Relaxed structures from a DFT study of BF3 adsorbed on β-Si3N4(0001) with 6.0 F and 6.0 NH per nm²

They can include metastable forms and reference structures, such as a clean host or a free molecule. Learned potentials proposed many of the starting structures, and made any amorphous part.

A slab (BF12H27N60Si45), relaxed in r2SCAN+rVV10 with the first 60 atoms held:
145
Lattice="13.1581 0 0 -6.5791 11.3953 0 0 0 25" pbc="T T F"
H 10.907 0.976 5
H 6.859 1.361 5
H 1.971 1.461 5
H 4.328 4.775 5
H 0.28 5.159 5
H 8.55 5.26 5
H -2.251 8.573 5
H 6.859 8.957 5
H 1.971 9.058 5
H 4.546 1.866 5.36
H -0.657 2.727 5.36
H 9.268 3.005 5.359
H -2.033 5.664 5.36
H 5.922 6.525 5.36
H 2.689 6.803 5.359
H 4.546 9.463 5.36
H -0.657 10.323 5.36
H -3.89 10.602 5.359
N 8.772 0 6.197
Si 10.487 0.212 6.197
Si 7.731 1.379 6.197
Si 1.52 2.207 6.197
N -0.203 2.392 6.197
N 4.609 2.426 6.197
N 8.752 2.779 6.197
N 2.193 3.798 6.197
Si 3.908 4.011 6.197
Si 1.152 5.177 6.197
Si 8.099 6.006 6.197
N -1.97 6.225 6.197
N 6.376 6.191 6.197
N 2.173 6.577 6.197
N -4.386 7.597 6.197
Si -2.672 7.809 6.197
Si 7.731 8.975 6.197
Si 1.52 9.804 6.197
N -0.203 9.989 6.197
N 4.609 10.023 6.197
N -4.406 10.375 6.197
N 4.386 0 7.649
N 10.985 1.02 7.649
N 1.97 1.372 7.649
N 6.782 1.406 7.649
Si 5.059 1.591 7.649
Si -1.152 2.42 7.649
Si 9.251 3.586 7.649
N -2.193 3.799 7.649
N 4.406 4.818 7.649
N 0.203 5.205 7.649
N 8.549 5.171 7.649
Si -1.52 5.389 7.649
Si 5.427 6.218 7.649
Si 2.672 7.384 7.649
N 4.386 7.597 7.649
N -2.173 8.617 7.649
N 1.97 8.969 7.649
N 6.782 9.003 7.649
Si 5.059 9.188 7.649
Si -1.152 10.017 7.649
Si -3.908 11.183 7.649
N 8.771 0.001 9.105
Si 10.488 0.202 9.092
Si 7.738 1.386 9.092
Si 1.509 2.21 9.093
N -0.219 2.387 9.104
N 4.623 2.416 9.103
N 8.754 2.795 9.104
N 2.193 3.798 9.104
Si 3.91 3.999 9.093
Si 1.16 5.184 9.092
Si 8.088 6.01 9.092
N -1.958 6.215 9.104
N 6.36 6.185 9.105
N 2.178 6.592 9.104
N -4.387 7.598 9.104
Si -2.671 7.8 9.092
Si 7.738 8.983 9.093
Si 1.511 9.807 9.092
N -0.218 9.985 9.105
N 4.622 10.013 9.105
N -4.404 10.392 9.104
N 10.947 1.028 10.536
N 1.99 1.397 10.537
N 6.79 1.374 10.539
N 4.376 4.821 10.539
N 0.214 5.17 10.536
N 8.574 5.198 10.536
N -2.211 8.626 10.536
N 2.003 8.998 10.534
N 6.794 8.972 10.539
Si 5.071 1.588 10.57
Si -1.164 2.406 10.569
Si 9.245 3.605 10.568
Si -1.502 5.388 10.569
Si 5.418 6.202 10.573
Si 2.667 7.401 10.57
Si 5.077 9.185 10.572
Si -1.164 10.003 10.57
Si -3.916 11.198 10.571
N 4.384 0 10.666
N -2.193 3.8 10.669
N 4.388 7.595 10.673
N -0.146 2.355 11.945
N 4.597 2.489 11.948
N 8.692 2.745 11.942
N 6.439 6.15 11.947
N -1.968 6.297 11.944
N 2.108 6.543 11.944
N -0.141 9.941 11.94
N 4.611 10.097 11.946
N -4.463 10.34 11.949
Si 10.464 0.229 11.981
Si 7.735 1.353 11.973
Si 1.54 2.218 11.982
Si 3.883 4.024 11.983
Si 1.147 5.149 11.981
Si 8.126 6.016 11.982
Si -2.695 7.825 11.98
Si 7.729 8.951 11.984
Si 1.545 9.811 11.982
N 8.769 -0.001 12.134
N 2.19 3.798 12.134
N -4.387 7.597 12.136
H 4.493 1.919 12.78
H -0.613 2.591 12.812
H 9.131 3.03 12.809
H -1.936 5.777 12.811
H 5.972 6.386 12.814
H 2.547 6.827 12.811
H 4.639 9.575 12.813
H -0.623 10.041 12.824
H -3.997 10.611 12.807
F 10.919 1.072 13.255
F 2.034 1.401 13.256
F 6.792 1.367 13.273
F 4.342 4.871 13.252
F 0.187 5.129 13.253
F 8.627 5.195 13.253
F -2.229 8.662 13.256
F 6.767 8.926 13.256
F 2.044 8.992 13.253
F 4.551 0.211 14.225
B 5.621 0.254 15.004
F -0.126 10.63 14.994
F 5.771 1.237 15.851

A slab (BF12H27N60Si45), relaxed in r2SCAN+rVV10 with the first 60 atoms held:
145
Lattice="13.1581 0 0 -6.5791 11.3953 0 0 0 25" pbc="T T F"
H 10.907 0.976 5
H 6.859 1.361 5
H 1.971 1.461 5
H 4.328 4.775 5
H 0.28 5.159 5
H 8.55 5.26 5
H -2.251 8.573 5
H 6.859 8.957 5
H 1.971 9.058 5
H 4.546 1.866 5.36
H -0.657 2.727 5.36
H 9.268 3.005 5.359
H -2.033 5.664 5.36
H 5.922 6.525 5.36
H 2.689 6.803 5.359
H 4.546 9.463 5.36
H -0.657 10.323 5.36
H -3.89 10.602 5.359
N 8.772 0 6.197
Si 10.487 0.212 6.197
Si 7.731 1.379 6.197
Si 1.52 2.207 6.197
N -0.203 2.392 6.197
N 4.609 2.426 6.197
N 8.752 2.779 6.197
N 2.193 3.798 6.197
Si 3.908 4.011 6.197
Si 1.152 5.177 6.197
Si 8.099 6.006 6.197
N -1.97 6.225 6.197
N 6.376 6.191 6.197
N 2.173 6.577 6.197
N -4.386 7.597 6.197
Si -2.672 7.809 6.197
Si 7.731 8.975 6.197
Si 1.52 9.804 6.197
N -0.203 9.989 6.197
N 4.609 10.023 6.197
N -4.406 10.375 6.197
N 4.386 0 7.649
N 10.985 1.02 7.649
N 1.97 1.372 7.649
N 6.782 1.406 7.649
Si 5.059 1.591 7.649
Si -1.152 2.42 7.649
Si 9.251 3.586 7.649
N -2.193 3.799 7.649
N 4.406 4.818 7.649
N 0.203 5.205 7.649
N 8.549 5.171 7.649
Si -1.52 5.389 7.649
Si 5.427 6.218 7.649
Si 2.672 7.384 7.649
N 4.386 7.597 7.649
N -2.173 8.617 7.649
N 1.97 8.969 7.649
N 6.782 9.003 7.649
Si 5.059 9.188 7.649
Si -1.152 10.017 7.649
Si -3.908 11.183 7.649
N 8.771 0 9.104
Si 10.488 0.202 9.092
Si 7.738 1.385 9.093
Si 1.51 2.211 9.092
N -0.218 2.387 9.104
N 4.621 2.416 9.104
N 8.755 2.795 9.104
N 2.193 3.799 9.103
Si 3.91 4.001 9.093
Si 1.16 5.184 9.092
Si 8.089 6.01 9.092
N -1.958 6.215 9.104
N 6.361 6.185 9.104
N 2.176 6.592 9.104
N -4.385 7.597 9.105
Si -2.669 7.8 9.091
Si 7.738 8.982 9.093
Si 1.509 9.807 9.093
N -0.219 9.983 9.104
N 4.621 10.013 9.104
N -4.402 10.39 9.105
N 10.949 1.028 10.536
N 1.996 1.4 10.536
N 6.793 1.374 10.536
N 4.37 4.827 10.537
N 0.214 5.169 10.535
N 8.574 5.198 10.537
N -2.206 8.626 10.538
N 1.991 8.994 10.537
N 6.792 8.964 10.536
Si 5.077 1.591 10.572
Si -1.162 2.405 10.57
Si 9.243 3.602 10.57
Si -1.502 5.384 10.568
Si 5.416 6.205 10.571
Si 2.663 7.401 10.572
Si 5.076 9.185 10.571
Si -1.16 10.007 10.572
Si -3.914 11.2 10.572
N 4.387 0.001 10.673
N -2.193 3.797 10.67
N 4.385 7.597 10.673
N -0.141 2.354 11.944
N 4.611 2.5 11.946
N 8.688 2.746 11.946
N 6.437 6.152 11.946
N -1.969 6.294 11.943
N 2.106 6.543 11.946
N -0.141 9.959 11.946
N 4.613 10.098 11.945
N -4.473 10.342 11.945
Si 10.464 0.231 11.982
Si 7.727 1.352 11.982
Si 1.546 2.219 11.981
Si 3.885 4.029 11.982
Si 1.147 5.149 11.981
Si 8.123 6.016 11.982
Si -2.698 7.817 11.97
Si 7.725 8.951 11.982
Si 1.546 9.816 11.982
N 8.773 0.002 12.134
N 2.192 3.8 12.133
N -4.387 7.598 12.135
H 4.633 1.974 12.812
H -0.608 2.582 12.812
H 9.129 3.029 12.812
H -1.945 5.771 12.81
H 5.971 6.389 12.813
H 2.54 6.832 12.813
H 4.637 9.575 12.812
H -0.578 10.29 12.799
H -4.094 10.67 12.826
F 10.926 1.074 13.254
F 6.766 1.33 13.252
F 2.042 1.4 13.254
F 4.344 4.872 13.255
F 0.186 5.127 13.253
F 8.625 5.199 13.256
F -2.219 8.638 13.264
F 6.768 8.926 13.255
F 2.051 8.995 13.252
F -3.375 10.541 14.858
F -1.106 10.463 14.916
B -2.269 9.935 15.244
F -2.328 8.902 16.042

A slab (BF12H27N60Si45), relaxed in r2SCAN+rVV10 with the first 60 atoms held:
145
Lattice="13.1581 0 0 -6.5791 11.3953 0 0 0 25" pbc="T T F"
H 10.907 0.976 5
H 6.859 1.361 5
H 1.971 1.461 5
H 4.328 4.775 5
H 0.28 5.159 5
H 8.55 5.26 5
H -2.251 8.573 5
H 6.859 8.957 5
H 1.971 9.058 5
H 4.546 1.866 5.36
H -0.657 2.727 5.36
H 9.268 3.005 5.359
H -2.033 5.664 5.36
H 5.922 6.525 5.36
H 2.689 6.803 5.359
H 4.546 9.463 5.36
H -0.657 10.323 5.36
H -3.89 10.602 5.359
N 8.772 0 6.197
Si 10.487 0.212 6.197
Si 7.731 1.379 6.197
Si 1.52 2.207 6.197
N -0.203 2.392 6.197
N 4.609 2.426 6.197
N 8.752 2.779 6.197
N 2.193 3.798 6.197
Si 3.908 4.011 6.197
Si 1.152 5.177 6.197
Si 8.099 6.006 6.197
N -1.97 6.225 6.197
N 6.376 6.191 6.197
N 2.173 6.577 6.197
N -4.386 7.597 6.197
Si -2.672 7.809 6.197
Si 7.731 8.975 6.197
Si 1.52 9.804 6.197
N -0.203 9.989 6.197
N 4.609 10.023 6.197
N -4.406 10.375 6.197
N 4.386 0 7.649
N 10.985 1.02 7.649
N 1.97 1.372 7.649
N 6.782 1.406 7.649
Si 5.059 1.591 7.649
Si -1.152 2.42 7.649
Si 9.251 3.586 7.649
N -2.193 3.799 7.649
N 4.406 4.818 7.649
N 0.203 5.205 7.649
N 8.549 5.171 7.649
Si -1.52 5.389 7.649
Si 5.427 6.218 7.649
Si 2.672 7.384 7.649
N 4.386 7.597 7.649
N -2.173 8.617 7.649
N 1.97 8.969 7.649
N 6.782 9.003 7.649
Si 5.059 9.188 7.649
Si -1.152 10.017 7.649
Si -3.908 11.183 7.649
N 8.773 0 9.105
Si 10.489 0.203 9.092
Si 7.738 1.385 9.092
Si 1.508 2.211 9.093
N -0.22 2.385 9.103
N 4.62 2.415 9.104
N 8.756 2.793 9.104
N 2.192 3.798 9.104
Si 3.909 4 9.092
Si 1.159 5.184 9.093
Si 8.09 6.01 9.092
N -1.957 6.215 9.104
N 6.361 6.185 9.104
N 2.176 6.593 9.104
N -4.385 7.598 9.104
Si -2.668 7.799 9.093
Si 7.74 8.982 9.092
Si 1.51 9.808 9.092
N -0.219 9.983 9.105
N 4.622 10.014 9.104
N -4.403 10.392 9.105
N 10.953 1.029 10.54
N 1.987 1.397 10.539
N 6.791 1.363 10.534
N 4.37 4.827 10.536
N 0.214 5.175 10.537
N 8.575 5.199 10.536
N -2.207 8.622 10.539
N 1.996 8.997 10.536
N 6.794 8.968 10.536
Si 5.076 1.587 10.57
Si -1.161 2.411 10.57
Si 9.244 3.603 10.569
Si -1.503 5.389 10.571
Si 5.417 6.204 10.569
Si 2.666 7.402 10.569
Si 5.078 9.183 10.567
Si -1.163 10.003 10.572
Si -3.917 11.199 10.572
N 4.383 -0.001 10.673
N -2.193 3.8 10.666
N 4.387 7.596 10.669
N -0.143 2.371 11.948
N 4.612 2.5 11.944
N 8.679 2.749 11.94
N 6.437 6.152 11.944
N -1.972 6.292 11.949
N 2.112 6.546 11.945
N -0.141 9.951 11.946
N 4.61 10.092 11.942
N -4.473 10.341 11.947
Si 10.462 0.222 11.974
Si 7.724 1.354 11.982
Si 1.544 2.222 11.982
Si 3.886 4.029 11.981
Si 1.151 5.155 11.981
Si 8.124 6.018 11.98
Si -2.692 7.823 11.984
Si 7.726 8.947 11.982
Si 1.546 9.816 11.981
N 8.773 0.003 12.134
N 2.194 3.802 12.134
N -4.386 7.597 12.136
H 4.638 1.977 12.811
H -0.584 2.748 12.779
H 9.004 3.119 12.824
H -1.969 5.754 12.808
H 5.97 6.386 12.811
H 2.551 6.832 12.812
H 4.638 9.57 12.809
H -0.607 10.187 12.813
H -4.035 10.627 12.814
F 10.945 1.03 13.274
F 6.765 1.331 13.253
F 2.048 1.401 13.252
F 4.348 4.871 13.253
F 0.197 5.135 13.256
F 8.616 5.197 13.256
F -2.233 8.668 13.256
F 6.764 8.923 13.253
F 2.048 9 13.255
F 11.057 3.556 14.205
F 9.269 2.397 14.991
B 10.566 2.614 14.996
F 11.349 2.005 15.846
